Relaxed structures: I41/amd Sn(100) on P63/m Nb3S4(11-20)

6 cells of Sn(100) on 2 of Nb3S4(11-20), with [01-1] along [0001]; the film is strained by +3.3% and −2.4% in the plane and +0.3% along its normal. The learned potential PET-MAD placed the film on the substrate, for up to three pairs of terminations. DFT then relaxed up to 6 Å on each side of the interface, with the rest of the substrate held and the rest of the film rigid, and the same atoms of each slab alone.

The interface (Nb36S48Sn48), relaxed in r2SCAN+rVV10:
132
Lattice="-6.7696 0 0 -3.3848 -16.6042 0 0 0 38.4" pbc="T T F"
S -9.306 -14.242 6.703
S -5.921 -14.242 6.703
S -5.92 -0.864 7.251
S -2.536 -0.864 7.251
Nb -7.612 -15.751 7.729
Nb -4.227 -15.751 7.729
S -5.923 -4.926 7.807
S -2.539 -4.926 7.807
Nb -7.614 -12.743 8.113
Nb -4.229 -12.743 8.113
S -5.923 -10.983 8.541
S -2.538 -10.983 8.541
Nb -5.923 -2.755 8.828
Nb -2.538 -2.755 8.828
Nb -7.614 -4.947 9.571
Nb -4.229 -4.947 9.571
S -7.617 -7.773 9.708
S -4.232 -7.773 9.708
S -7.616 -14.52 9.807
S -4.231 -14.52 9.807
Nb -9.307 -12.737 10.32
Nb -5.922 -12.737 10.32
S -4.231 -2.648 10.543
S -0.846 -2.648 10.543
Nb -5.923 -9.211 10.81
Nb -2.538 -9.211 10.81
S -7.618 -11.095 11.472
S -4.233 -11.095 11.472
S -5.927 -5.5 11.473
S -2.542 -5.5 11.473
Nb -7.616 -7.372 12.16
Nb -4.231 -7.372 12.16
S -9.308 -13.741 12.625
S -5.923 -13.741 12.625
Nb -4.231 -4.03 12.769
Nb -0.846 -4.03 12.769
S -5.923 -8.779 13.286
S -2.539 -8.779 13.286
Nb -5.923 -11.396 13.45
Nb -2.539 -11.396 13.45
S -5.923 -2.385 13.452
S -2.539 -2.385 13.452
Nb -7.616 -13.51 14.39
Nb -4.231 -13.51 14.39
S -7.616 -5.917 14.388
S -4.231 -5.917 14.388
S -7.616 -16.127 14.553
S -4.231 -16.127 14.553
Nb -5.923 -4.272 15.07
Nb -2.539 -4.272 15.07
S -7.616 -11.165 15.215
S -4.231 -11.165 15.215
Nb -5.923 -0.923 15.638
Nb -2.539 -0.923 15.638
S -9.315 -13.838 16.328
S -5.923 -13.841 16.326
S -4.229 -2.761 16.293
S -0.845 -2.759 16.297
Nb -7.618 -15.662 16.997
Nb -4.234 -15.664 16.998
S -2.54 -5.451 17.439
S -5.907 -5.449 17.439
Nb -7.616 -12.332 17.549
Nb -4.243 -12.308 17.548
S -5.921 -0.461 18.09
S -2.545 -0.462 18.089
S -5.942 -10.639 18.176
S -2.531 -10.649 18.156
Nb -5.913 -3.077 18.186
Nb -2.542 -3.081 18.19
S -7.634 -14.17 19.243
S -4.251 -14.156 19.248
Nb -4.224 -5.25 19.187
Nb -7.608 -5.171 19.166
S -7.607 -7.627 19.499
S -4.226 -7.812 19.645
Nb -5.943 -12.484 19.832
Nb -2.557 -12.484 19.825
S -4.225 -2.906 19.936
S -0.844 -2.84 19.926
Nb -2.321 -9.298 20.218
Nb -6.143 -9.301 20.252
S -7.633 -11.11 21.139
S -4.242 -10.899 21.063
Sn -2.498 -5.475 21.609
Sn -5.918 -5.347 21.607
Sn -6.252 -14.13 22.553
Sn -9.27 -13.982 22.59
Sn -4.173 -0.471 22.806
Sn -4.227 -16.439 22.919
Sn -2.615 -8.086 22.926
Sn -5.483 -7.89 22.909
Sn -2.346 -2.883 23.013
Sn -6.187 -2.789 23.029
Sn -4.457 -11.855 23.529
Sn -7.22 -10.224 23.572
Sn -9.59 -14.209 25.567
Sn -7.472 -16.381 25.734
Sn -5.867 -13.769 25.659
Sn -6.058 -8.165 25.802
Sn -2.257 -7.741 25.768
Sn -4.369 -5.564 25.837
Sn -7.406 -5.111 25.863
Sn -2.746 -2.902 25.881
Sn -5.722 -2.441 25.886
Sn -1.035 -0.247 25.854
Sn -3.926 -10.298 25.999
Sn -8.036 -11.67 26.09
Sn -4.023 -16.196 28.791
Sn -6.105 -13.986 28.787
Sn -9.1 -13.429 28.791
Sn -4.413 -11.218 28.787
Sn -7.408 -10.662 28.791
Sn -2.72 -8.451 28.787
Sn -5.715 -7.894 28.791
Sn -7.798 -5.683 28.787
Sn -4.023 -5.127 28.791
Sn -6.105 -2.916 28.787
Sn -2.33 -2.36 28.791
Sn -4.413 -0.149 28.787
Sn -7.458 -16.285 31.714
Sn -9.451 -13.883 31.723
Sn -5.765 -13.517 31.714
Sn -7.759 -11.116 31.723
Sn -4.073 -10.75 31.714
Sn -6.066 -8.348 31.723
Sn -2.381 -7.983 31.714
Sn -4.374 -5.581 31.723
Sn -7.458 -5.215 31.714
Sn -2.682 -2.814 31.723
Sn -5.765 -2.448 31.714
Sn -0.989 -0.046 31.723

The strained slab of I41/amd Sn(100) alone (Sn48), relaxed in r2SCAN+rVV10:
48
Lattice="-6.7696 0 0 -3.3848 -16.6042 0 0 0 22.4" pbc="T T F"
Sn -4.032 -16.243 6.782
Sn -6.064 -13.872 6.777
Sn -9.11 -13.476 6.781
Sn -4.371 -11.105 6.776
Sn -7.418 -10.709 6.779
Sn -2.679 -8.337 6.778
Sn -5.725 -7.942 6.781
Sn -7.755 -5.57 6.777
Sn -4.032 -5.174 6.781
Sn -6.063 -2.803 6.777
Sn -2.34 -2.408 6.781
Sn -4.371 -0.036 6.776
Sn -7.437 -16.243 9.69
Sn -9.437 -13.877 9.693
Sn -5.744 -13.476 9.69
Sn -7.744 -11.109 9.692
Sn -4.051 -10.71 9.69
Sn -6.05 -8.343 9.693
Sn -2.358 -7.942 9.691
Sn -4.358 -5.575 9.693
Sn -7.435 -5.175 9.69
Sn -2.667 -2.809 9.693
Sn -5.743 -2.406 9.69
Sn -0.975 -0.041 9.693
Sn -4.017 -16.163 12.663
Sn -6.1 -13.952 12.66
Sn -9.094 -13.396 12.663
Sn -4.407 -11.185 12.66
Sn -7.402 -10.628 12.663
Sn -2.715 -8.417 12.66
Sn -5.709 -7.861 12.663
Sn -7.792 -5.65 12.66
Sn -4.017 -5.093 12.663
Sn -6.099 -2.883 12.66
Sn -2.325 -2.326 12.663
Sn -4.407 -0.115 12.66
Sn -7.452 -16.251 15.586
Sn -9.445 -13.85 15.595
Sn -5.76 -13.484 15.586
Sn -7.753 -11.082 15.595
Sn -4.067 -10.717 15.586
Sn -6.061 -8.315 15.595
Sn -2.375 -7.949 15.586
Sn -4.368 -5.548 15.595
Sn -7.452 -5.182 15.586
Sn -2.676 -2.78 15.595
Sn -5.76 -2.414 15.586
Sn -0.983 -0.013 15.595
